Relaxed crystal structures

Cu3Nb2N3S (P63/mmc), relaxed in r2SCAN+rVV10:
{"group": "P6_3/mmc", "cell": {"a": 3.535, "c": 21.024}, "sites": [["Cu", "2c", "1/3", "2/3", 0.25], ["Cu", "4f", "1/3", "2/3", 0.5532], ["Nb", "4e", 0, 0, 0.1542], ["N", "2b", 0, 0, 0.25], ["N", "4f", "1/3", "2/3", 0.645], ["S", "2a", 0, 0, 0]]}

Cu3Nb2N3S (P3m1), relaxed in r2SCAN+rVV10:
{"group": "P3m1", "cell": {"a": 3.15, "c": 13.827}, "sites": [["N", "1a", 0, 0, 0], ["Nb", "1b", "1/3", "2/3", 0.0742], ["N", "1c", "2/3", "1/3", 0.1525], ["Cu", "1c", "2/3", "1/3", 0.2848], ["N", "1c", "2/3", "1/3", 0.4168], ["Nb", "1a", 0, 0, 0.4856], ["S", "1c", "2/3", "1/3", 0.6132], ["Cu", "1b", "1/3", "2/3", 0.744], ["Cu", "1a", 0, 0, 0.864]]}

Cu3Nb2N3S (Amm2), relaxed in r2SCAN+rVV10:
{"group": "Amm2", "cell": {"a": 3.093, "b": 2.973, "c": 22.256}, "sites": [["Nb", "2b", 0.5, 0, 0.0645], ["Nb", "2a", 0, 0, 0.4429], ["N", "2a", 0, 0, 0.5376], ["N", "2b", 0.5, 0, 0.9608], ["N", "2b", 0.5, 0, 0.6284], ["Cu", "2a", 0, 0, 0.6791], ["Cu", "2b", 0.5, 0, 0.2388], ["Cu", "2a", 0, 0, 0.7978], ["S", "2b", 0.5, 0, 0.3499]]}

Cu3Nb2N3S (P1), relaxed in r2SCAN+rVV10:
{"group": "P1", "cell": {"a": 4.198, "b": 4.191, "c": 48.848, "alpha": 91.99, "beta": 90.08, "gamma": 89.38}, "sites": [["N", "1a", 0, 0, 0], ["N", "1a", 0.5005, 0.5017, 0.0014], ["Nb", "1a", 0.2502, 0.7632, 0.0307], ["Nb", "1a", 0.751, 0.2634, 0.0307], ["N", "1a", 0.2494, 0.2677, 0.0429], ["N", "1a", 0.7519, 0.769, 0.043], ["N", "1a", 0.2516, 0.782, 0.0765], ["N", "1a", 0.7504, 0.2819, 0.0765], ["Nb", "1a", 0.2506, 0.287, 0.0887], ["Nb", "1a", 0.7516, 0.7868, 0.0888], ["N", "1a", 1.0016, 0.0493, 0.1192], ["N", "1a", 0.5015, 0.5492, 0.1192], ["Nb", "1a", 0.2518, 0.8114, 0.1496], ["Nb", "1a", 0.752, 0.3117, 0.1496], ["N", "1a", 0.2521, 0.3164, 0.1618], ["N", "1a", 0.752, 0.8165, 0.1618], ["N", "1a", 0.2525, 0.83, 0.1953], ["N", "1a", 0.7524, 0.33, 0.1953], ["Nb", "1a", 0.2525, 0.3349, 0.2074], ["Nb", "1a", 0.7526, 0.8349, 0.2074], ["N", "1a", 1.0029, 0.0973, 0.2379], ["N", "1a", 0.503, 0.5973, 0.2379], ["Nb", "1a", 0.2533, 0.8596, 0.2684], ["Nb", "1a", 0.7533, 0.3596, 0.2684], ["N", "1a", 0.2535, 0.3645, 0.2805], ["N", "1a", 0.7535, 0.8645, 0.2805], ["N", "1a", 0.2539, 0.8781, 0.314], ["N", "1a", 0.7539, 0.378, 0.314], ["Nb", "1a", 0.254, 0.3829, 0.3261], ["Nb", "1a", 0.754, 0.8828, 0.3261], ["N", "1a", 1.0044, 0.1448, 0.3565], ["N", "1a", 0.5045, 0.6455, 0.3565], ["Nb", "1a", 0.2549, 0.9066, 0.3857], ["Nb", "1a", 0.7547, 0.4078, 0.3857], ["N", "1a", 0.2523, 0.4091, 0.3991], ["N", "1a", 0.7574, 0.9159, 0.3993], ["N", "1a", 0.2607, 0.9175, 0.4377], ["N", "1a", 0.7452, 0.4367, 0.4368], ["Nb", "1a", 0.2488, 0.4269, 0.4418], ["Nb", "1a", 0.7536, 0.9307, 0.4419], ["S", "1a", 0.9778, 0.201, 0.4877], ["Cu", "1a", 0.4723, 0.3358, 0.5004], ["Cu", "1a", 1.1305, 0.8438, 0.5185], ["S", "1a", 0.609, 0.6936, 0.5364], ["Cu", "1a", 0.4598, 0.1909, 0.553], ["Cu", "1a", 0.9634, 0.8654, 0.5706], ["S", "1a", 1.109, 0.3594, 0.5877], ["Cu", "1a", 0.6237, 0.2012, 0.6045], ["Cu", "1a", 0.9405, 0.7098, 0.6224], ["S", "1a", 0.4543, 0.8759, 0.639], ["Cu", "1a", 0.5927, 0.3793, 0.656], ["Cu", "1a", 0.8633, 0.8846, 0.6747], ["S", "1a", 1.0139, 0.3928, 0.6907], ["Cu", "1a", 0.5305, 0.2479, 0.7085], ["Cu", "1a", 0.8492, 0.7445, 0.726], ["S", "1a", 0.3596, 0.9173, 0.7422], ["Cu", "1a", 0.5161, 0.4377, 0.7599], ["Cu", "1a", 1.0225, 0.7628, 0.7775], ["S", "1a", 0.873, 0.2851, 0.793], ["Cu", "1a", 0.3701, 0.3792, 0.8126], ["Cu", "1a", 0.8459, 1.152, 0.8416], ["S", "1a", 0.3613, 0.8659, 0.8353], ["Cu", "1a", 0.3188, 0.2097, 0.8715], ["Cu", "1a", 0.6859, 0.6868, 0.8697], ["Cu", "1a", 0.8167, 0.2119, 0.896], ["Cu", "1a", 0.1832, 0.7069, 0.8966], ["Cu", "1a", 0.3077, 0.2176, 0.9234], ["Cu", "1a", 0.6924, 0.7244, 0.923], ["Cu", "1a", 0.7974, 0.2335, 0.9489], ["Cu", "1a", 0.203, 0.7285, 0.949], ["Cu", "1a", 0.2758, 0.2327, 0.9771], ["Cu", "1a", 0.7236, 0.7503, 0.9769]]}

Nb2N3 (P-4m2), relaxed in r2SCAN+rVV10:
{"group": "P-4m2", "cell": {"a": 2.971, "c": 5.792}, "sites": [["Nb", "2g", 0, 0.5, 0.2431], ["N", "2g", 0, 0.5, 0.8588], ["N", "1c", 0.5, 0.5, 0.5]]}

Cu3Nb2N3S (P1), relaxed in r2SCAN+rVV10:
{"group": "P1", "cell": {"a": 4.163, "b": 4.179, "c": 49.36, "alpha": 88.44, "beta": 87.26, "gamma": 90.01}, "sites": [["N", "1a", 0, 0, 0], ["N", "1a", 0.4998, 0.4992, 0.0006], ["Nb", "1a", 0.2346, 0.239, 0.028], ["Nb", "1a", 0.7362, 0.7398, 0.028], ["N", "1a", 0.2244, 0.7337, 0.0468], ["N", "1a", 0.7253, 0.2329, 0.0468], ["Nb", "1a", 0.9549, -0.028, 0.0819], ["Nb", "1a", 0.455, 0.4719, 0.0819], ["N", "1a", 0.4484, -0.0317, 0.0935], ["N", "1a", 0.9484, 0.4682, 0.0935], ["N", "1a", 0.9295, -0.0426, 0.127], ["N", "1a", 0.4294, 0.4574, 0.127], ["Nb", "1a", 0.4229, -0.0463, 0.1386], ["Nb", "1a", 0.9229, 0.4537, 0.1386], ["N", "1a", 0.1556, 0.6938, 0.1691], ["N", "1a", 0.6556, 0.1938, 0.1691], ["Nb", "1a", 0.8884, -0.066, 0.1995], ["Nb", "1a", 0.3884, 0.434, 0.1995], ["N", "1a", 0.3816, -0.0698, 0.2116], ["N", "1a", 0.8816, 0.4302, 0.2116], ["N", "1a", 0.8626, -0.0806, 0.245], ["N", "1a", 0.3627, 0.4194, 0.245], ["Nb", "1a", 0.3558, -0.0845, 0.257], ["Nb", "1a", 0.8559, 0.4155, 0.257], ["N", "1a", 0.0886, 0.6557, 0.2874], ["N", "1a", 0.5887, 0.1557, 0.2874], ["Nb", "1a", 0.8214, -0.104, 0.318], ["Nb", "1a", 0.3214, 0.3958, 0.318], ["N", "1a", 0.3149, -0.108, 0.3295], ["N", "1a", 0.8148, 0.3924, 0.3295], ["N", "1a", 0.7956, -0.1185, 0.363], ["N", "1a", 0.2959, 0.381, 0.363], ["Nb", "1a", 0.2893, -0.1232, 0.3747], ["Nb", "1a", 0.789, 0.3783, 0.3747], ["N", "1a", 0.0208, 0.618, 0.4092], ["N", "1a", 0.5191, 0.1156, 0.4098], ["Nb", "1a", 0.0087, 0.1093, 0.4287], ["Nb", "1a", 0.5056, 0.6097, 0.4289], ["N", "1a", 0.1969, -0.1881, 0.4559], ["N", "1a", 0.7301, 0.3347, 0.4562], ["Cu", "1a", 0.8985, 0.6054, 0.4826], ["Cu", "1a", 0.4596, 0.0505, 0.4771], ["S", "1a", 0.7224, -0.054, 0.5153], ["Cu", "1a", 0.2037, 0.1542, 0.5234], ["Cu", "1a", 0.7595, 0.533, 0.5457], ["S", "1a", 0.2456, 0.397, 0.5643], ["Cu", "1a", 0.0876, 0.8821, 0.5793], ["Cu", "1a", 0.5883, 0.5497, 0.5974], ["S", "1a", 0.7272, 0.0303, 0.6151], ["Cu", "1a", 0.2276, 0.8592, 0.6311], ["Cu", "1a", 0.536, 0.3614, 0.6486], ["S", "1a", 0.0415, 0.5115, 0.6664], ["Cu", "1a", 0.1808, 0.0034, 0.6823], ["Cu", "1a", 0.445, 0.4976, 0.7008], ["S", "1a", 0.5749, -0.0048, 0.7177], ["Cu", "1a", 0.0786, 0.8312, 0.7345], ["Cu", "1a", 0.386, 0.3217, 0.7521], ["S", "1a", 0.8895, 0.4835, 0.769], ["Cu", "1a", 0.0301, -0.013, 0.7858], ["Cu", "1a", 0.5235, 0.3002, 0.8035], ["S", "1a", 0.3696, 0.807, 0.8199], ["Cu", "1a", 0.8545, -0.0544, 0.8368], ["Cu", "1a", 0.323, 0.7196, 0.8664], ["S", "1a", 0.856, 0.3494, 0.8672], ["Cu", "1a", 0.8067, 0.8394, 0.8932], ["Cu", "1a", 0.3165, 0.226, 0.8936], ["Cu", "1a", 0.2945, 0.7288, 0.9211], ["Cu", "1a", 0.7959, 0.3227, 0.9219], ["Cu", "1a", 0.7786, 0.807, 0.9469], ["Cu", "1a", 0.283, 0.2276, 0.9469], ["Cu", "1a", 0.2534, 0.736, 0.9756], ["Cu", "1a", 0.7748, 0.2796, 0.9755]]}

Cu3Nb2N3S (Pc), relaxed in r2SCAN+rVV10:
{"group": "Pc", "cell": {"a": 27.835, "b": 6.1, "c": 5.224, "beta": 90.14}, "sites": [["Nb", "2a", 0, 0.8771, 0.333], ["Nb", "2a", 0.0022, 0.377, 0.3331], ["N", "2a", 0.0491, 0.8797, 0.67], ["N", "2a", 0.0484, 0.3658, 0.6693], ["N", "2a", 0.954, 0.8659, 0.6678], ["N", "2a", 0.9531, 0.3794, 0.6687], ["Nb", "2a", 0.0948, 0.8551, 0.0023], ["Cu", "2a", 0.099, 0.3973, -0.0326], ["Cu", "2a", 0.9029, 0.8967, -0.0395], ["Nb", "2a", 0.9075, 0.3551, -0.0007], ["N", "2a", 0.1413, 0.8875, 0.3256], ["N", "2a", 0.1415, 0.3562, 0.3343], ["N", "2a", 0.8604, 0.8566, 0.3322], ["N", "2a", 0.8611, 0.3869, 0.323], ["Nb", "2a", 0.1939, 0.8678, 0.6525], ["Nb", "2a", 0.1888, 0.3823, 0.673], ["Nb", "2a", 0.8128, 0.8822, 0.6685], ["Nb", "2a", 0.8088, 0.367, 0.6476], ["N", "2a", 0.2321, 0.8777, 0.3053], ["N", "2a", 0.2307, 0.3686, 0.3259], ["N", "2a", 0.7708, 0.8674, 0.3172], ["N", "2a", 0.7705, 0.3808, 0.2979], ["Cu", "2a", 0.2973, 0.3693, 0.2967], ["Cu", "2a", 0.296, 0.7994, 0.2689], ["Cu", "2a", 0.7075, 0.3094, 0.2349], ["Cu", "2a", 0.7039, 0.8944, 0.3114], ["S", "2a", 0.3595, 0.283, 0.5343], ["S", "2a", 0.4426, 0.2081, 0.0775], ["S", "2a", 0.5568, 0.293, 0.515], ["S", "2a", 0.6411, 0.2067, 0.0474], ["Cu", "2a", 0.3631, 0.0661, 0.1799], ["Cu", "2a", 0.4333, 0.4479, 0.4295], ["Cu", "2a", 0.4902, 0.0644, 0.4208], ["Cu", "2a", 0.5093, 0.4334, 0.1716], ["Cu", "2a", 0.5674, 0.0486, 0.1708], ["Cu", "2a", 0.6294, 0.4723, 0.3567]]}

Cu3Nb2N3S (P21), relaxed in r2SCAN+rVV10:
{"group": "P2_1", "cell": {"a": 4.217, "b": 4.191, "c": 48.173, "beta": 91.7}, "sites": [["N", "2a", 0.7501, 0.023, 0], ["Nb", "2a", 0.0104, 0.7731, 0.0309], ["Nb", "2a", 0.5106, 0.2729, 0.0309], ["N", "2a", 0.0146, 0.2734, 0.0432], ["N", "2a", 0.5147, 0.7727, 0.0431], ["N", "2a", 0.0264, 0.7737, 0.0771], ["N", "2a", 0.526, 0.2724, 0.0771], ["Nb", "2a", 0.0298, 0.274, 0.0893], ["Nb", "2a", 0.5309, 0.772, 0.0893], ["N", "2a", 0.7895, 0.0229, 0.1203], ["N", "2a", 0.2923, 0.5229, 0.1201], ["Nb", "2a", 0.0487, 0.7738, 0.1508], ["Nb", "2a", 0.554, 0.2723, 0.151], ["N", "2a", 0.06, 0.2752, 0.1629], ["N", "2a", 0.5503, 0.7702, 0.1638], ["N", "2a", 0.0524, 0.7771, 0.1972], ["N", "2a", 0.5736, 0.2631, 0.1985], ["Nb", "2a", 0.0643, 0.2723, 0.2076], ["Nb", "2a", 0.5434, 0.7539, 0.211], ["N", "2a", 0.2791, 0.5, 0.2374], ["S", "2a", 0.8029, -0.078, 0.2572], ["Cu", "2a", 0.3259, 0.151, 0.2619], ["Cu", "2a", 0.7995, 0.4992, 0.2881], ["S", "2a", 0.304, 0.3737, 0.3061], ["Cu", "2a", 0.1552, 0.8592, 0.3223], ["Cu", "2a", 0.6638, 0.5477, 0.3402], ["S", "2a", 0.8229, 0.0313, 0.3563], ["Cu", "2a", 0.329, -0.0544, 0.3764], ["Cu", "2a", 0.869, 0.1824, 0.4054], ["S", "2a", 0.3617, 0.466, 0.3985], ["Cu", "2a", 0.4008, 0.1337, 0.4349], ["Cu", "2a", 0.045, 0.663, 0.4327], ["Cu", "2a", 0.9093, 0.1463, 0.4601], ["Cu", "2a", 0.5629, 0.6464, 0.4604], ["Cu", "2a", 0.4209, 0.1457, 0.487], ["Cu", "2a", 0.0691, 0.646, 0.4862]]}

Cu3Nb2N3S (Cmcm), relaxed in r2SCAN+rVV10:
{"group": "Cmcm", "cell": {"a": 3.221, "b": 10.544, "c": 12.264}, "sites": [["Nb", "8f", 0, 0.13, 0.0388], ["N", "4b", 0, 0.5, 0], ["N", "8f", 0, 0.2382, 0.5942], ["S", "4c", 0, 0.053, 0.25], ["Cu", "4c", 0, 0.7612, 0.25], ["Cu", "8f", 0, 0.4236, 0.1516]]}

Cu3Nb2N3S (P1), no spin, relaxed in r2SCAN+rVV10:
{"group": "P1", "cell": {"a": 4.219, "b": 4.194, "c": 24.4, "alpha": 92.25, "beta": 87.71, "gamma": 88.71}, "sites": [["N", "1a", 0, 0, 0], ["N", "1a", 0.4982, 0.5009, -0.0023], ["Nb", "1a", 0.2356, 0.7633, 0.0589], ["Nb", "1a", 0.7353, 0.2629, 0.0588], ["N", "1a", 0.2314, 0.2688, 0.0834], ["N", "1a", 0.7286, 0.7681, 0.0832], ["N", "1a", 0.2139, 0.784, 0.1501], ["N", "1a", 0.7149, 0.2836, 0.1501], ["Nb", "1a", 0.2085, 0.29, 0.1748], ["Nb", "1a", 0.7087, 0.7889, 0.1747], ["N", "1a", -0.056, 0.0532, 0.2353], ["N", "1a", 0.4445, 0.5539, 0.2352], ["Nb", "1a", 0.1799, 0.816, 0.2937], ["Nb", "1a", 0.6809, 0.3185, 0.2937], ["N", "1a", 0.1731, 0.3195, 0.3204], ["N", "1a", 0.675, 0.8276, 0.3211], ["N", "1a", 0.1582, 0.8296, 0.3966], ["N", "1a", 0.6475, 0.351, 0.3962], ["Nb", "1a", 0.1455, 0.3382, 0.4051], ["Nb", "1a", 0.6508, 0.8465, 0.4066], ["S", "1a", -0.1403, 0.0888, 0.4996], ["Cu", "1a", 0.3542, 0.238, 0.5155], ["Cu", "1a", 0.8372, 0.6361, 0.5486], ["S", "1a", 0.3248, 0.5573, 0.5946], ["Cu", "1a", 0.4722, 1.0482, 0.6231], ["Cu", "1a", -0.0454, 0.7478, 0.6585], ["S", "1a", 0.7967, 0.2424, 0.6927], ["Cu", "1a", 0.2715, 0.102, 0.7259], ["Cu", "1a", 0.7416, 0.2176, 0.7865], ["S", "1a", 0.371, 0.7346, 0.7906], ["Cu", "1a", 0.2335, 0.2121, 0.8424], ["Cu", "1a", 0.831, 0.7229, 0.8417], ["Cu", "1a", 0.7328, 0.2368, 0.8942], ["Cu", "1a", 0.3017, 0.7212, 0.8958], ["Cu", "1a", 0.2399, 0.2453, 0.9515], ["Cu", "1a", 0.7726, 0.7411, 0.9515]]}

Cu3Nb2N3S (Pca21), relaxed in r2SCAN+rVV10:
{"group": "Pca2_1", "cell": {"a": 5.098, "b": 34.532, "c": 5.236}, "sites": [["Cu", "4a", 0.0035, 0.049, 0.0004], ["Cu", "4a", 0.0027, 0.0495, 0.5], ["Cu", "4a", 0.1863, 0.8014, 0.1231], ["Cu", "4a", 0.2495, 0.1012, 0.7502], ["Cu", "4a", 0.2496, 0.9013, 0.75], ["Cu", "4a", 0.2499, 0.9996, 0.2502], ["Nb", "4a", 0.0136, 0.7247, 0.3676], ["Nb", "4a", 0.0594, 0.3418, 0.4584], ["Nb", "4a", 0.0604, 0.6033, 0.4594], ["Nb", "4a", 0.0663, 0.5249, 0.9578], ["N", "4a", 0.1703, 0.7108, 0.0245], ["N", "4a", 0.1974, 0.3055, 0.1561], ["N", "4a", 0.2401, 0.6402, 0.2081], ["N", "4a", 0.2473, 0.5639, 0.2094], ["N", "4a", 0.2485, 0.3832, 0.2052], ["N", "4a", 0.2492, 0.4843, 0.2072], ["S", "4a", 0.011, 0.8614, 0.0017], ["S", "4a", 0.0692, 0.2097, 0.9495]]}
